Relaxed point defects in KScSSe (R3m)

Each is one defect in a periodic cell, named by the atoms that it adds and removes. Nearby atoms may have rearranged, and its site needn't be the most stable one. Unless it was free, the lattice is the bulk crystal's, which may come from another functional.

Sc in place of one S atom (K12S11Sc13Se12, charge +2, atomic moments summing to 1.9 μB), relaxed in r2SCAN:
48
Lattice="-7.8188 2.2571 -7.4102 -1.9547 -7.8998 -7.4102 -9.7735 1.1285 7.4102" pbc="T T T"
Se -11.587 -4.582 -12.349
Sc -9.493 -3.037 -11.216
Sc -11.299 -4.764 -9.729
S -11.631 -2.289 -9.598
S -7.769 -2.205 -9.569
S -5.881 -5.664 -9.54
K -15.603 -4.518 -7.386
K -7.817 -4.505 -7.369
K -9.706 -1.126 -7.371
K -7.759 2.233 -7.359
K -3.883 -4.543 -7.349
K -11.841 -4.382 -6.91
Se -11.894 -0.142 -5.184
Se -7.807 -6.799 -5.088
Se -5.813 -3.372 -5.073
Se -17.526 -3.439 -5.016
Se -13.755 -3.375 -4.958
Se -9.72 -3.374 -5.022
Se -7.715 -0.008 -5.029
Sc -9.923 0.722 -3.827
Sc -5.93 -5.604 -3.634
Sc -5.639 1.016 -3.612
Sc -13.718 1.09 -3.575
Sc -13.645 -5.65 -3.457
Sc -9.736 -5.645 -3.531
Sc -11.757 -2.335 -3.488
Sc -7.761 -2.283 -3.531
Sc -15.618 -2.238 -3.464
Sc -3.867 -2.24 -3.53
S -7.782 -4.535 -2.191
S -9.751 -1.194 -2.193
S -13.652 -1.124 -2.156
S -5.809 -1.117 -2.177
S -1.921 -1.133 -2.16
S -11.653 2.225 -2.207
S -15.578 2.263 -2.172
S -11.698 -4.537 -2.142
K -9.738 -3.414 0.031
K -5.933 -3.418 -0.019
K -15.566 0.005 0.037
K -7.813 -0.014 0.024
K -11.66 0.051 -0.041
K -3.849 -0.011 0.065
Se -11.696 -2.032 2.24
Se -13.574 1.117 2.323
Se -7.823 -2.265 2.357
Se -9.745 1.141 2.381
Sc -9.696 -1.054 3.898

Sc in place of one S atom (K12S11Sc13Se12, charge +4, atomic moments summing to 0.8 μB), loosely relaxed in r2SCAN:
48
Lattice="-7.8188 2.2571 -7.4102 -1.9547 -7.8998 -7.4102 -9.7735 1.1285 7.4102" pbc="T T T"
Se -8.105 -4.589 -11.992
Sc -9.359 -2.576 -10.993
Sc -10.735 -5.047 -10.877
S -11.495 -2.51 -9.731
S -5.828 -5.679 -9.48
S -7.633 -2.035 -9.409
K -13.752 -1.263 -7.461
K -15.562 -4.543 -7.405
K -7.716 -4.481 -7.286
K -9.703 -1.065 -7.299
K -5.811 -1 -7.254
K -7.8 2.212 -7.347
K -11.762 -4.339 -7.16
Se -4.082 -6.603 -5.45
Se -11.986 -0.243 -5.202
Se -7.828 -6.826 -5.078
Se -13.825 -3.439 -4.983
Se -9.721 -3.338 -5.027
Se -5.85 -3.285 -5.02
Se -7.894 0.293 -4.605
Sc -5.879 -5.619 -3.703
Sc -13.831 1.047 -3.661
Sc -10.254 0.407 -3.581
Sc -9.715 -5.622 -3.543
Sc -11.84 -2.488 -3.501
Sc -3.857 -2.238 -3.539
Sc -5.512 0.942 -3.472
Sc -13.62 -5.668 -3.448
Sc -7.813 -2.342 -3.431
Sc -15.596 -2.248 -3.364
S -11.189 2.305 -2.29
S -7.747 -4.587 -2.2
S -1.923 -1.155 -2.155
S -13.657 -1.064 -2.178
S -15.522 2.305 -2.163
S -11.719 -4.602 -2.134
S -5.816 -1.187 -2.142
S -9.871 -1.418 -2.038
K -11.683 0.193 -0.064
K -13.61 -3.177 -0.009
K -3.969 -0.138 0.018
K -9.804 -3.633 0.123
K -7.872 -0.126 0.079
Se -11.639 -1.891 2.198
Se -13.59 1.124 2.346
Se -7.909 -2.343 2.37
Se -9.718 1.225 2.35
Sc -9.65 -0.886 3.917

Sc in place of one Se atom (K12S12Sc13Se11, charge +1, atomic moments summing to 1.6 μB), loosely relaxed in r2SCAN:
48
Lattice="-7.8188 2.2571 -7.4102 -1.9547 -7.8998 -7.4102 -9.7735 1.1285 7.4102" pbc="T T T"
Sc -9.798 -3.372 -10.934
S -6.022 -5.553 -9.739
S -9.864 -5.632 -9.563
S -11.743 -2.274 -9.625
S -7.899 -2.176 -9.553
K -15.51 -4.611 -7.761
K -19.503 -4.499 -7.396
K -11.776 -4.482 -7.386
K -7.877 -4.468 -7.397
K -3.939 -4.508 -7.402
K -13.734 -1.196 -7.356
K -9.835 -1.087 -7.386
K -5.902 -1.056 -7.373
Se -3.852 -6.762 -5.116
Se -7.839 -6.74 -5.126
Se -9.831 -3.368 -5.094
Se -5.879 -3.358 -5.104
Se -11.76 -0.003 -5.102
Se -7.842 -0.019 -5.071
Se -13.798 -3.343 -5.037
Sc -16.381 -4.089 -4.865
Sc -9.794 -5.618 -3.572
Sc -5.845 -5.623 -3.632
Sc -7.884 -2.318 -3.558
Sc -3.932 -2.273 -3.55
Sc -9.79 1.112 -3.59
Sc -13.665 1.195 -3.617
Sc -13.67 -5.65 -3.534
Sc -11.729 -2.225 -3.526
Sc -15.565 -1.906 -3.265
Sc -6.12 0.865 -3.272
S -15.662 2.278 -2.253
S -11.68 2.259 -2.296
S -11.77 -4.494 -2.204
S -7.827 -4.529 -2.242
S -9.79 -1.132 -2.195
S -1.987 -1.095 -2.196
S -5.905 -1.308 -2.086
S -13.568 -0.996 -2.091
K -9.791 -3.436 0.024
K -3.917 0.027 0.015
K -11.683 0.035 0.06
K -7.878 -0.019 0.053
Se -11.747 -2.275 2.337
Se -7.86 -2.233 2.348
Se -9.81 1.167 2.338
Se -13.787 1.194 2.374
Sc -9.823 -1.095 3.859

Sc in place of one Se atom (K12S12Sc13Se11, charge +3, atomic moments summing to 1.3 μB), loosely relaxed in r2SCAN:
48
Lattice="-7.8188 2.2571 -7.4102 -1.9547 -7.8998 -7.4102 -9.7735 1.1285 7.4102" pbc="T T T"
Sc -7.717 -5.578 -12.14
Sc -9.856 -3.166 -10.913
S -6.106 -5.571 -9.81
S -9.579 -5.548 -9.828
S -7.827 -2.184 -9.654
S -11.742 -2.258 -9.601
K -15.487 -4.562 -7.616
K -11.69 -4.512 -7.418
K -3.957 -4.494 -7.444
K -7.836 -4.428 -7.409
K -9.724 -1.052 -7.387
K -13.68 -1.323 -7.238
Se -7.817 -6.739 -5.15
Se -3.754 -6.72 -5.132
Se -5.868 -3.363 -5.102
Se -9.796 -3.344 -5.113
Se -11.691 0.014 -5.106
Se -13.851 -3.395 -5.044
Se -7.595 0.174 -5.02
Sc -13.7 -5.614 -3.568
Sc -9.8 -5.636 -3.599
Sc -5.866 -5.642 -3.633
Sc -7.861 -2.396 -3.555
Sc -3.92 -2.331 -3.557
Sc -11.699 -2.217 -3.567
Sc -13.649 1.206 -3.617
Sc -9.755 1.155 -3.63
Sc -15.526 -2.005 -3.444
Sc -5.928 0.545 -2.869
S -9.726 -1.086 -2.255
S -2.029 -1.095 -2.254
S -11.645 2.28 -2.286
S -7.838 -4.562 -2.247
S -11.765 -4.47 -2.241
S -13.623 -1.041 -2.184
S -15.636 2.291 -2.239
S -5.876 -1.597 -1.94
K -9.77 -3.38 -0.016
K -15.636 0.014 -0.02
K -11.735 0.059 0
K -7.911 -0.011 0.092
K -3.849 0.004 0.086
Se -11.75 -2.204 2.285
Se -7.829 -2.226 2.32
Se -9.837 1.181 2.31
Se -13.889 1.261 2.425
Sc -9.794 -1.067 3.823
K -9.869 1.144 7.216

Sc in place of one Se atom (K12S12Sc13Se11, charge +5), loosely relaxed in r2SCAN:
48
Lattice="-7.8188 2.2571 -7.4102 -1.9547 -7.8998 -7.4102 -9.7735 1.1285 7.4102" pbc="T T T"
Sc -10.3 -3.137 -10.953
Sc -7.64 -4.604 -10.946
S -9.573 -5.57 -9.945
S -7.788 -2.481 -9.91
S -5.959 -5.604 -9.684
S -11.912 -2.184 -9.548
K -15.583 -4.599 -7.52
K -11.756 -4.505 -7.407
K -5.861 -1.157 -7.42
K -9.792 -1.139 -7.446
K -7.831 -4.499 -7.317
K -13.761 -1.238 -7.304
Se -3.903 -6.762 -5.157
Se -7.828 -0.062 -5.155
Se -7.849 -6.756 -5.138
Se -9.822 -3.421 -5.129
Se -5.864 -3.397 -5.108
Se -11.74 -0.028 -5.135
Se -13.803 -3.389 -5.044
Sc -9.865 1.06 -3.698
Sc -13.611 -5.675 -3.568
Sc -9.799 -5.661 -3.551
Sc -5.995 -5.64 -3.616
Sc -7.899 -2.43 -3.61
Sc -11.6 -2.259 -3.561
Sc -3.916 -2.282 -3.616
Sc -13.591 1.276 -3.594
Sc -5.987 0.414 -3.469
Sc -15.046 -1.835 -3.431
S -9.725 -1.1 -2.26
S -1.959 -1.148 -2.277
S -11.647 2.282 -2.268
S -7.876 -4.573 -2.21
S -11.754 -4.514 -2.217
S -15.654 2.221 -2.235
S -5.901 -1.445 -2.09
S -13.403 -0.942 -2.072
K -9.776 -3.314 -0.08
K -13.692 -3.367 -0.014
K -7.822 0.026 -0.012
K -3.923 -0.044 -0.005
K -11.627 0.085 0.068
Se -11.729 -2.288 2.295
Se -7.798 -2.231 2.318
Se -13.774 1.206 2.348
Se -9.775 1.156 2.3
Sc -9.758 -1.02 3.778
K -9.819 1.086 7.327

Sc in place of one Se atom (K12S12Sc13Se11, charge -1), relaxed in r2SCAN:
48
Lattice="-7.8188 2.2571 -7.4102 -1.9547 -7.8998 -7.4102 -9.7735 1.1285 7.4102" pbc="T T T"
K -9.76 -5.645 -14.802
Sc -9.753 -3.379 -10.983
S -6.029 -5.548 -9.793
S -9.85 -5.635 -9.571
S -11.722 -2.287 -9.609
S -7.885 -2.165 -9.547
K -15.491 -4.616 -7.76
K -11.766 -4.478 -7.398
K -7.861 -4.475 -7.41
K -3.946 -4.51 -7.41
K -13.724 -1.201 -7.355
K -9.833 -1.088 -7.396
K -5.913 -1.065 -7.372
Se -3.863 -6.763 -5.117
Se -7.842 -6.745 -5.129
Se -9.833 -3.361 -5.103
Se -5.883 -3.375 -5.109
Se -11.752 0.004 -5.118
Se -7.855 -0.026 -5.067
Se -13.813 -3.322 -5.023
Sc -16.37 -4.099 -4.93
Sc -9.813 -5.616 -3.573
Sc -5.831 -5.61 -3.62
Sc -7.876 -2.311 -3.556
Sc -9.8 1.095 -3.569
Sc -13.67 1.179 -3.61
Sc -13.679 -5.648 -3.542
Sc -11.781 -2.244 -3.52
Sc -3.932 -2.25 -3.539
Sc -15.553 -1.924 -3.289
Sc -6.076 0.854 -3.272
S -11.679 2.254 -2.278
S -11.75 -4.507 -2.166
S -7.831 -4.529 -2.226
S -9.787 -1.133 -2.177
S -1.974 -1.097 -2.171
S -15.659 2.285 -2.218
S -13.589 -0.99 -2.052
S -5.915 -1.299 -2.045
K -9.794 -3.403 0.028
K -7.88 -0.011 0.045
K -3.919 0.039 0.009
K -11.684 0.035 0.052
Se -11.752 -2.255 2.308
Se -7.858 -2.219 2.341
Se -9.818 1.173 2.32
Se -13.812 1.189 2.379
Sc -9.835 -1.095 3.872

Sc in place of one Se atom (K12S12Sc13Se11, charge +2, atomic moments summing to 1.9 μB), loosely relaxed in r2SCAN:
48
Lattice="-7.8188 2.2571 -7.4102 -1.9547 -7.8998 -7.4102 -9.7735 1.1285 7.4102" pbc="T T T"
Sc -9.913 -3.307 -10.893
S -6.016 -5.559 -9.748
S -9.847 -5.597 -9.605
S -11.78 -2.269 -9.602
S -7.908 -2.216 -9.607
K -15.536 -4.598 -7.779
K -11.767 -4.503 -7.38
K -7.875 -4.471 -7.4
K -3.956 -4.501 -7.411
K -13.733 -1.168 -7.354
K -9.822 -1.095 -7.382
K -5.925 -1.091 -7.382
Se -7.847 -6.741 -5.129
Se -3.856 -6.743 -5.107
Se -9.829 -3.37 -5.084
Se -5.881 -3.366 -5.102
Se -13.756 -3.329 -5.054
Se -11.754 0 -5.101
Se -7.838 0.002 -5.074
Sc -16.199 -4.192 -4.86
Sc -9.807 -5.63 -3.572
Sc -5.896 -5.628 -3.634
Sc -7.876 -2.323 -3.569
Sc -9.799 1.124 -3.598
Sc -13.655 1.203 -3.615
Sc -13.647 -5.657 -3.497
Sc -3.95 -2.285 -3.54
Sc -11.689 -2.204 -3.512
Sc -15.539 -1.892 -3.261
Sc -6.134 0.856 -3.263
S -11.683 2.269 -2.286
S -11.755 -4.483 -2.195
S -7.847 -4.524 -2.232
S -9.769 -1.125 -2.199
S -2.004 -1.109 -2.198
S -15.672 2.266 -2.238
S -5.9 -1.302 -2.095
S -13.558 -0.994 -2.099
K -11.707 -6.753 0.006
K -9.792 -3.41 0.024
K -3.917 0.031 0.019
K -11.676 0.033 0.054
K -7.88 -0.005 0.056
Se -11.766 -2.281 2.345
Se -9.819 1.163 2.342
Se -7.862 -2.237 2.354
Se -13.778 1.152 2.351
Sc -9.828 -1.088 3.853

Sc in place of one Se atom (K12S12Sc13Se11, charge +4, atomic moments summing to 0.8 μB), relaxed in r2SCAN:
48
Lattice="-7.8188 2.2571 -7.4102 -1.9547 -7.8998 -7.4102 -9.7735 1.1285 7.4102" pbc="T T T"
Sc -6.893 -5.077 -11.046
Sc -10.069 -3.243 -11.02
S -9.429 -5.582 -10.086
S -7.719 -2.606 -10.061
S -11.803 -2.265 -9.622
S -5.662 -5.79 -9.213
K -15.623 -4.635 -7.572
K -9.846 -1.24 -7.52
K -11.849 -4.464 -7.356
K -7.818 -4.459 -7.404
K -5.884 -1.158 -7.438
K -13.737 -1.307 -7.321
Se -8.017 -0.2 -5.285
Se -3.91 -6.747 -5.186
Se -7.833 -6.685 -5.14
Se -9.911 -3.436 -5.112
Se -5.879 -3.353 -5.107
Se -11.773 -0.069 -5.102
Se -14.116 -3.396 -4.943
Sc -9.835 1.101 -3.735
Sc -9.832 -5.666 -3.555
Sc -5.923 -5.621 -3.647
Sc -7.957 -2.506 -3.597
Sc -6.296 0.326 -3.557
Sc -13.559 1.354 -3.601
Sc -3.96 -2.295 -3.547
Sc -11.643 -2.208 -3.468
Sc -15.188 -1.507 -3.549
Sc -13.655 -5.663 -3.367
S -11.608 2.316 -2.275
S -7.875 -4.611 -2.21
S -11.713 -4.471 -2.175
S -1.968 -1.212 -2.243
S -9.723 -1.074 -2.245
S -15.674 2.214 -2.244
S -5.976 -1.495 -2.075
S -13.44 -0.865 -2.078
K -0.066 -0.037 -0.061
K -7.827 0.237 -0.091
K -13.606 -3.251 0.037
K -9.729 -3.292 -0.026
K -3.983 -0.19 0.05
K -11.658 0.114 0.088
Se -7.762 -1.963 2.157
Se -11.751 -2.222 2.303
Se -9.857 1.212 2.342
Se -13.896 1.398 2.467
Sc -9.783 -1.031 3.739

Sc in place of one K atom (K11S12Sc13Se12, charge +2), loosely relaxed in r2SCAN:
48
Lattice="-7.8188 2.2571 -7.4102 -1.9547 -7.8998 -7.4102 -9.7735 1.1285 7.4102" pbc="T T T"
Sc -9.77 -3.399 -11.027
S -9.778 -5.647 -9.671
S -11.753 -2.293 -9.653
S -5.908 -5.619 -9.628
S -7.822 -2.308 -9.625
K -11.721 -4.547 -7.387
K -7.877 -4.549 -7.398
K -3.948 -4.446 -7.367
K -9.804 -1.236 -7.383
K -5.823 -1.193 -7.364
K -13.701 -1.144 -7.385
K -15.509 -4.519 -7.34
Se -17.654 -3.423 -5.255
Se -3.839 -6.805 -5.244
Se -7.81 0.074 -5.245
Se -5.919 -3.418 -5.104
Se -11.733 -0.002 -5.103
Se -7.875 -6.81 -5
Se -13.625 -3.405 -4.982
Se -9.832 -3.412 -4.998
Sc -5.885 -5.673 -3.57
Sc -4.074 -2.351 -3.6
Sc -15.651 -2.262 -3.567
Sc -7.851 -2.256 -3.569
Sc -11.718 -2.139 -3.553
Sc -13.58 1.077 -3.553
Sc -5.872 1.136 -3.616
Sc -9.718 1.156 -3.633
Sc -13.715 -5.638 -3.489
Sc -9.741 -5.624 -3.486
S -7.8 -4.502 -2.186
S -13.661 -1.117 -2.185
S -9.751 -1.095 -2.235
S -5.906 -1.132 -2.238
S -11.685 2.256 -2.238
S -11.71 -4.709 -1.888
S -1.75 -1.012 -1.853
S -15.792 2.365 -1.893
K -11.68 0.024 0.042
K -7.845 0.025 0.022
K -4.017 0.029 0.027
K -9.713 -3.277 0.069
Se -11.744 -2.19 2.41
Se -7.807 -2.196 2.424
Se -13.629 1.082 2.41
Se -9.767 1.131 2.465
Sc -9.786 -1.164 3.92
Sc -9.751 1.136 6.967

Sc in place of one K atom (K11S12Sc13Se12, charge +1, atomic moments summing to 0.7 μB), loosely relaxed in r2SCAN:
48
Lattice="-7.8188 2.2571 -7.4102 -1.9547 -7.8998 -7.4102 -9.7735 1.1285 7.4102" pbc="T T T"
Sc -9.777 -3.388 -11.019
S -9.77 -5.646 -9.663
S -5.906 -5.619 -9.617
S -11.736 -2.282 -9.625
S -7.824 -2.305 -9.605
K -15.558 -4.508 -7.368
K -11.723 -4.549 -7.383
K -7.849 -4.539 -7.376
K -3.93 -4.464 -7.371
K -9.815 -1.22 -7.373
K -5.818 -1.183 -7.37
K -13.7 -1.142 -7.382
Se -3.844 -6.811 -5.224
Se -17.647 -3.418 -5.204
Se -7.819 0.092 -5.244
Se -5.871 -3.389 -5.07
Se -11.76 -0.002 -5.073
Se -7.862 -6.783 -5.017
Se -13.641 -3.405 -5.007
Se -9.809 -3.419 -5.009
Sc -5.857 -5.658 -3.577
Sc -15.658 -2.26 -3.578
Sc -7.826 -2.244 -3.579
Sc -5.869 1.132 -3.608
Sc -9.742 1.156 -3.624
Sc -13.71 -5.646 -3.48
Sc -9.765 -5.647 -3.479
Sc -3.948 -2.288 -3.536
Sc -11.727 -2.182 -3.548
Sc -13.668 1.118 -3.519
S -7.786 -4.491 -2.207
S -13.661 -1.119 -2.185
S -9.76 -1.1 -2.235
S -5.897 -1.121 -2.223
S -11.695 2.26 -2.23
S -1.864 -1.068 -1.968
S -15.727 2.327 -1.967
S -11.717 -4.702 -1.933
K -9.736 -3.311 0.049
K -11.678 0.02 0.039
K -7.845 0.011 0.029
K -3.996 0.024 0.029
Se -11.721 -2.209 2.379
Se -7.819 -2.222 2.395
Se -13.633 1.103 2.379
Se -9.775 1.127 2.439
Sc -9.784 -1.131 3.972
Sc -9.776 1.085 7.004

One Se vacancy (K23S23Sc23Se22, charge +2), relaxed in r2SCAN:
91
Lattice="-11.7282 2.2571 -7.4102 -9.7735 -10.1569 0 -11.7282 4.5142 7.4102" pbc="T T T"
Se -23.442 -6.862 -5.067
Se -19.544 -6.84 -5.074
Se -21.483 -3.409 -5.092
Se -17.566 -3.376 -5.097
Se -13.614 -3.341 -5.075
Se -15.562 0.025 -5.072
Sc -13.694 -5.693 -3.579
Sc -25.437 -5.587 -3.57
Sc -21.496 -5.644 -3.573
Sc -17.559 -5.581 -3.574
Sc -23.438 -2.257 -3.563
Sc -19.545 -2.264 -3.561
Sc -15.621 -2.245 -3.567
Sc -17.649 1.125 -3.569
Sc -5.802 1.113 -3.576
Sc -11.722 -2.524 -3.389
Sc -13.908 1.257 -3.38
Sc -9.541 1.268 -3.381
S -13.603 -1.089 -2.287
S -9.848 -1.083 -2.292
S -11.723 2.169 -2.289
S -13.68 -7.901 -2.21
S -27.359 -4.511 -2.211
S -23.442 -4.539 -2.22
S -19.538 -4.535 -2.221
S -15.614 -4.503 -2.222
S -25.396 -1.136 -2.213
S -21.484 -1.139 -2.21
S -17.57 -1.13 -2.219
S -5.882 -1.119 -2.221
S -19.542 2.249 -2.206
S -17.501 -7.845 -2.131
S -11.725 -4.61 -2.126
S -15.715 2.302 -2.123
K -19.563 -6.765 0.034
K -7.798 -6.771 0.01
K -15.594 -6.741 0.045
K -29.29 -3.362 -0.005
K -25.39 -3.393 -0.003
K -21.493 -3.392 0.003
K -17.595 -3.394 0.001
K -13.695 -3.368 0.029
K -9.752 -3.386 0.026
K -5.853 -3.375 0.002
K -27.334 -0.002 0.001
K -23.445 -0.032 -0.005
K -19.548 -0.008 0.009
K -15.641 -0.017 0.032
K -11.729 -0.004 0.025
K -7.825 -0.016 0.028
K -3.938 0.004 -0.002
K -25.444 3.361 -0.046
K -21.463 3.361 -0.043
K -17.642 3.425 0.049
K -13.654 3.392 0.03
K -11.723 -6.837 0.054
Se -21.495 -5.642 2.337
Se -17.587 -5.642 2.328
Se -13.664 -5.639 2.327
Se -27.356 -2.253 2.325
Se -23.446 -2.261 2.333
Se -19.543 -2.257 2.321
Se -15.64 -2.256 2.324
Se -11.72 -2.262 2.324
Se -7.808 -2.268 2.323
Se -17.609 1.141 2.322
Se -13.682 1.127 2.329
Se -9.774 1.123 2.331
Se -5.861 1.126 2.335
Se -21.558 1.169 2.337
Se -15.635 4.509 2.321
Se -19.621 4.552 2.342
Sc -23.438 -4.524 3.843
Sc -21.46 -1.185 3.839
Sc -17.587 -1.125 3.847
Sc -13.682 -1.135 3.845
Sc -9.785 -1.134 3.848
Sc -15.635 2.247 3.843
Sc -19.548 2.254 3.84
Sc -11.725 2.253 3.849
Sc -7.822 2.262 3.842
Sc -19.527 -4.525 3.851
Sc -15.638 -4.499 3.851
S -21.493 -3.388 5.209
S -17.588 -3.376 5.204
S -19.559 0.013 5.194
S -15.64 0.002 5.202
S -11.723 -0.002 5.221
S -13.682 3.385 5.221
S -9.771 3.383 5.227
K -21.492 -5.608 7.371

One K vacancy (K22S23Sc23Se23, charge -1), relaxed in r2SCAN:
91
Lattice="-11.7282 2.2571 -7.4102 -9.7735 -10.1569 0 -11.7282 4.5142 7.4102" pbc="T T T"
Se -17.612 -3.401 -5.069
Se -13.685 -3.37 -5.072
Se -23.436 -6.791 -5.013
Se -19.577 -6.792 -5.015
Se -21.505 -3.4 -5.046
Se -15.638 0.003 -5.05
Se -11.733 0.025 -5.009
Sc -13.684 -5.644 -3.551
Sc -25.393 -5.658 -3.524
Sc -21.508 -5.662 -3.513
Sc -17.617 -5.658 -3.536
Sc -23.461 -2.259 -3.536
Sc -19.551 -2.257 -3.541
Sc -15.644 -2.262 -3.542
Sc -11.731 -2.242 -3.528
Sc -17.599 1.131 -3.536
Sc -13.679 1.129 -3.514
Sc -9.785 1.129 -3.51
Sc -5.86 1.126 -3.541
S -17.576 -7.904 -2.165
S -13.676 -7.901 -2.194
S -27.384 -4.508 -2.18
S -23.461 -4.497 -2.157
S -19.548 -4.501 -2.166
S -15.637 -4.516 -2.19
S -11.726 -4.536 -2.183
S -25.412 -1.126 -2.18
S -21.504 -1.125 -2.18
S -17.598 -1.13 -2.177
S -13.701 -1.146 -2.159
S -9.763 -1.149 -2.154
S -5.84 -1.126 -2.17
S -19.562 2.273 -2.181
S -15.663 2.25 -2.156
S -11.733 2.251 -2.133
K -11.656 -6.898 0.03
K -7.888 -6.895 0.032
K -19.532 -6.772 0.032
K -15.609 -6.777 0.022
K -29.46 -3.385 0.034
K -25.442 -3.378 0.029
K -21.497 -3.368 0.03
K -17.581 -3.384 0.025
K -13.675 -3.417 0.033
K -9.774 -3.415 0.036
K -5.859 -3.394 0.037
K -27.371 0.01 0.029
K -23.455 0.026 0.024
K -19.558 0.029 0.032
K -15.646 -0.003 0.036
K -11.73 -0.019 0.033
K -7.793 -0.005 0.034
K -3.769 -0.003 0.032
K -17.623 3.395 0.038
K -13.7 3.391 0.037
K -25.347 3.513 0.031
K -21.575 3.516 0.033
Se -13.667 -5.663 2.348
Se -21.498 -5.637 2.319
Se -17.57 -5.637 2.326
Se -27.392 -2.26 2.338
Se -15.628 -2.256 2.346
Se -11.728 -2.259 2.347
Se -7.824 -2.256 2.347
Se -23.466 -2.241 2.32
Se -19.531 -2.244 2.327
Se -13.679 1.12 2.332
Se -9.772 1.115 2.327
Se -5.84 1.122 2.344
Se -21.505 1.157 2.347
Se -15.647 4.521 2.332
Se -17.591 1.124 2.356
Se -19.558 4.518 2.366
Sc -23.442 -4.511 3.854
Sc -19.553 -4.516 3.856
Sc -15.634 -4.519 3.869
Sc -21.499 -1.137 3.854
Sc -17.586 -1.134 3.875
Sc -13.679 -1.12 3.871
Sc -9.777 -1.122 3.869
Sc -19.539 2.255 3.884
Sc -15.617 2.27 3.861
Sc -11.723 2.279 3.859
Sc -7.831 2.269 3.854
S -21.497 -3.39 5.162
S -17.591 -3.391 5.225
S -19.542 -0.016 5.236
S -15.624 0.012 5.233
S -11.726 0.012 5.22
S -13.67 3.4 5.167
S -9.778 3.397 5.167
